Relaxed structures: I4/mmm In(110) on Pm-3m TbMg(110)

11 cells of In(110) on 6 of TbMg(110), with [3-31] along [001]; the film is strained by +3.2% and −2.8% in the plane and +0.1% along its normal. The learned potential PET-MAD placed the film on the substrate, for up to three pairs of terminations. DFT then relaxed up to 6 Å on each side of the interface, with the rest of the substrate held and the rest of the film rigid, and the same atoms of each slab alone.

The interface (In55Mg30Tb30), relaxed in r2SCAN+rVV10:
115
Lattice="-7.577 0 0 -3.7885 -16.0732 0 0 0 35.84" pbc="T T F"
Mg -9.473 -13.404 6.626
Mg -5.684 -13.404 6.626
Mg -5.684 -8.046 6.626
Mg -1.896 -8.046 6.626
Mg -5.684 -2.688 6.626
Mg -1.896 -2.688 6.626
Tb -7.578 -10.726 6.784
Tb -3.789 -10.726 6.784
Tb -7.578 -5.368 6.784
Tb -3.789 -5.368 6.784
Tb -7.578 -0.011 6.784
Tb -3.789 -0.011 6.784
Tb -7.582 -13.396 9.3
Tb -3.793 -13.396 9.3
Tb -7.582 -8.038 9.3
Tb -3.793 -8.038 9.3
Tb -7.582 -2.68 9.3
Tb -3.793 -2.68 9.3
Mg -9.472 -10.716 9.386
Mg -5.683 -10.716 9.386
Mg -5.683 -5.358 9.386
Mg -1.895 -5.358 9.386
Mg -5.683 0 9.386
Mg -1.895 0 9.386
Mg -9.471 -13.394 12.02
Mg -5.683 -13.394 12.02
Tb -7.577 -10.716 12.02
Tb -3.788 -10.716 12.02
Mg -5.683 -8.037 12.02
Mg -1.894 -8.037 12.02
Tb -7.577 -5.358 12.02
Tb -3.788 -5.358 12.02
Mg -5.683 -2.679 12.02
Mg -1.894 -2.679 12.02
Tb -3.788 0 12.02
Tb 0 0 12.02
Mg -9.412 -10.701 14.637
Mg -5.627 -16.063 14.689
Mg -9.521 -16.044 14.709
Tb -7.571 -13.401 14.677
Tb -3.799 -13.37 14.688
Mg -5.737 -10.69 14.654
Tb -7.587 -8.001 14.706
Mg -5.677 -5.335 14.653
Mg -1.929 -5.323 14.676
Tb -7.576 -2.673 14.716
Tb -3.809 -2.638 14.692
Tb -3.792 -8.007 14.752
Tb -3.759 -10.834 17.148
Tb -7.59 -5.559 17.254
Tb -3.861 -5.089 17.337
Tb -3.748 -0.165 17.257
Mg -9.199 -13.372 17.39
Mg -5.93 -13.332 17.421
Tb -7.578 -10.452 17.381
Mg -1.662 -2.693 17.445
Tb -3.797 -15.859 17.46
Mg -5.402 -8.003 17.496
Mg -2.213 -7.965 17.52
Mg -5.964 -2.644 17.496
In -3.689 -13.138 19.544
In -7.591 -7.942 19.602
In -5.347 -10.208 19.727
In -3.752 -2.5 19.709
In -9.174 -15.574 19.814
In -9.806 -10.195 19.771
In -1.889 -5.329 19.778
In -5.887 -15.467 19.903
In -5.954 -5.035 19.858
In -7.539 -12.492 19.953
In -7.665 -2.004 20.035
In -3.957 -5.686 22.044
In -2.421 -8.319 22.078
In -10.735 -15.885 22.316
In -7.705 -14.429 22.284
In -4.762 -13.006 22.255
In -7.003 -6.937 22.295
In -0.958 -4.045 22.307
In -5.439 -2.82 22.258
In -2.429 -1.249 22.298
In -9.098 -11.436 22.432
In -5.854 -9.977 22.517
In -5.357 -15.157 24.638
In -9.834 -13.696 24.638
In -6.735 -12.235 24.638
In -3.635 -10.773 24.638
In -8.112 -9.312 24.638
In -5.013 -7.851 24.638
In -1.913 -6.39 24.638
In -6.39 -4.929 24.638
In -3.291 -3.467 24.638
In -7.768 -2.006 24.638
In -4.668 -0.545 24.638
In -10.694 -15.893 26.975
In -7.595 -14.432 26.975
In -4.495 -12.97 26.975
In -8.972 -11.509 26.975
In -5.873 -10.048 26.975
In -2.773 -8.587 26.975
In -7.25 -7.126 26.975
In -4.151 -5.665 26.975
In -1.051 -4.203 26.975
In -5.528 -2.742 26.975
In -2.429 -1.281 26.975
In -5.356 -15.158 29.312
In -9.833 -13.697 29.312
In -6.734 -12.236 29.312
In -3.634 -10.775 29.312
In -8.111 -9.313 29.312
In -5.011 -7.852 29.312
In -1.912 -6.391 29.312
In -6.389 -4.93 29.312
In -3.289 -3.469 29.312
In -7.767 -2.007 29.312
In -4.667 -0.546 29.312

The strained slab of I4/mmm In(110) alone (In55), relaxed in r2SCAN+rVV10:
55
Lattice="-7.577 0 0 -3.7885 -16.0732 0 0 0 22.4" pbc="T T F"
In -5.339 -15.18 6.481
In -9.838 -13.739 6.481
In -6.734 -12.268 6.477
In -3.632 -10.809 6.48
In -8.118 -9.35 6.476
In -5.003 -7.885 6.478
In -1.902 -6.421 6.478
In -6.383 -4.963 6.478
In -3.275 -3.5 6.478
In -7.764 -2.04 6.48
In -4.655 -0.58 6.477
In -10.686 -15.915 8.869
In -7.59 -14.45 8.863
In -4.493 -12.982 8.871
In -8.968 -11.53 8.862
In -5.873 -10.062 8.862
In -2.77 -8.604 8.867
In -7.246 -7.147 8.861
In -4.144 -5.681 8.863
In -1.044 -4.223 8.87
In -5.52 -2.763 8.86
In -2.424 -1.295 8.863
In -5.368 -15.134 11.199
In -9.846 -13.672 11.199
In -6.746 -12.211 11.199
In -3.646 -10.75 11.199
In -8.124 -9.289 11.199
In -5.024 -7.828 11.199
In -1.924 -6.367 11.199
In -6.402 -4.905 11.199
In -3.302 -3.444 11.199
In -7.779 -1.983 11.199
In -4.68 -0.522 11.199
In -10.706 -15.87 13.536
In -7.606 -14.408 13.536
In -4.506 -12.947 13.536
In -8.984 -11.486 13.536
In -5.884 -10.025 13.536
In -2.784 -8.564 13.536
In -7.261 -7.102 13.536
In -4.162 -5.641 13.536
In -1.062 -4.18 13.536
In -5.54 -2.719 13.536
In -2.44 -1.258 13.536
In -5.367 -15.135 15.873
In -9.844 -13.674 15.873
In -6.745 -12.213 15.873
In -3.645 -10.751 15.873
In -8.122 -9.29 15.873
In -5.023 -7.829 15.873
In -1.923 -6.368 15.873
In -6.4 -4.907 15.873
In -3.301 -3.445 15.873
In -7.778 -1.984 15.873
In -4.678 -0.523 15.873
